Relaxed surfaces of ScNbNi2Sn2 (R3m)

Miller indices refer to the conventional cell with roughly a = 4.3 Å, c = 21.1 Å. A slab's termination, or an adsorbate's site, needn't be the most stable one. Unless it was free, the lattice is the bulk crystal's, which may come from another functional.

A (0001) slab (2 Nb, 4 Ni, 2 Sc and 4 Sn atoms), relaxed in r2SCAN with the first 6 atoms held:
12
Lattice="4.2551 0 0 -2.1276 3.6851 0 0 0 27.0941" pbc="T T F"
Nb 2.128 1.228 10.889
Ni 0 2.457 11.713
Sn 0 0 12.667
Sc 0 2.457 14.427
Ni 0 0 15.377
Sn 2.128 1.228 16.153
Sc 0 0 7.462
Ni 2.128 1.228 8.415
Sn 0 2.457 9.149
Nb 0 0 17.862
Ni 2.128 1.228 18.701
Sn 0 2.457 19.446

A (11-20) slab (5 Nb, 10 Ni, 5 Sc and 10 Sn atoms), relaxed in r2SCAN:
30
Lattice="7.3701 0 0 2.4567 6.9774 0 0 0 23.4103" pbc="T T F"
Sn 2.51 1.802 7.339
Sn 7.294 5.118 7.299
Ni 4.905 0.898 7.53
Sc 2.438 6.864 7.466
Nb 4.902 3.485 7.618
Ni 2.497 4.296 7.681
Sc 3.716 0.007 9.52
Ni 1.231 0.953 9.511
Sn 6.171 1.719 9.57
Nb 8.59 3.487 9.569
Ni 6.107 4.264 9.601
Sn 3.702 5.281 9.646
Sc 7.361 0.025 11.705
Ni 4.919 0.961 11.705
Sn 2.453 1.733 11.705
Nb 4.897 3.441 11.705
Ni 2.459 4.281 11.705
Sn 7.362 5.234 11.705
Sn 6.171 1.719 13.84
Nb 8.59 3.487 13.841
Ni 6.107 4.264 13.809
Sn 3.702 5.281 13.764
Sc 3.716 0.007 13.891
Ni 1.231 0.953 13.899
Ni 2.497 4.296 15.73
Nb 4.902 3.485 15.792
Ni 4.905 0.898 15.88
Sc 2.438 6.864 15.944
Sn 2.51 1.802 16.071
Sn 7.294 5.118 16.111

A (01-12) slab (5 Nb, 10 Ni, 5 Sc and 10 Sn atoms), relaxed in r2SCAN with the first 14 atoms held:
30
Lattice="4.2551 0 0 0 7.3973 0 0 0 30.5477" pbc="T T F"
Ni 2.128 1.168 11.768
Ni 0 5.032 11.827
Sc 2.128 3.729 12.67
Nb 0 7.381 12.653
Sn 2.128 1.252 14.403
Sn 0 4.949 14.402
Ni 0 7.342 15.244
Ni 2.128 3.808 15.303
Sc 0 2.505 16.146
Nb 2.128 6.157 16.129
Sn 0 0.028 17.878
Sn 2.128 3.725 17.878
Ni 2.128 6.118 18.72
Ni 0 2.584 18.778
Sn 0 0.009 7.615
Sn 2.128 3.682 7.671
Ni 2.128 6.226 8.283
Ni 0 2.401 8.393
Nb 2.128 1.221 9.15
Sc 0 4.939 9.198
Sn 2.128 6.175 10.913
Sn 0 2.473 10.964
Sc 2.128 1.285 19.629
Nb 0 4.932 19.611
Sn 0 2.477 21.359
Sn 2.128 6.222 21.363
Ni 0 4.892 22.204
Ni 2.128 1.354 22.326
Nb 2.128 3.727 22.889
Sc 0 0.055 23.096

A (10-14) slab (5 Nb, 10 Ni, 5 Sc and 10 Sn atoms), relaxed in r2SCAN with the first 16 atoms held:
30
Lattice="4.2551 0 0 0 8.5338 0 0 0 29.8639" pbc="T T F"
Sn 2.128 2.146 11.922
Sc 0 4.293 11.913
Sn 2.128 6.411 11.924
Nb 0 8.519 11.942
Ni 0 6.484 13.375
Ni 0 2.073 13.476
Sn 0 -0.001 14.937
Sn 0 4.268 14.935
Sc 2.128 6.415 14.926
Nb 2.128 2.107 14.955
Ni 2.128 0.072 16.388
Ni 2.128 4.195 16.489
Sc 0 0.003 17.939
Sn 2.128 2.121 17.95
Sn 2.128 6.39 17.948
Nb 0 4.229 17.968
Ni 0 6.465 7.68
Sn 0 4.24 8.8
Sn 0 0.082 8.922
Sc 2.128 2.173 8.888
Nb 2.128 6.387 9.018
Ni 2.128 4.315 10.363
Ni 2.128 8.517 10.5
Ni 0 6.282 19.431
Ni 0 2.21 19.452
Nb 2.128 6.458 20.863
Sc 2.128 2.017 20.954
Sn 0 8.428 21.016
Sn 0 4.272 21.057
Ni 2.128 4.574 22.293
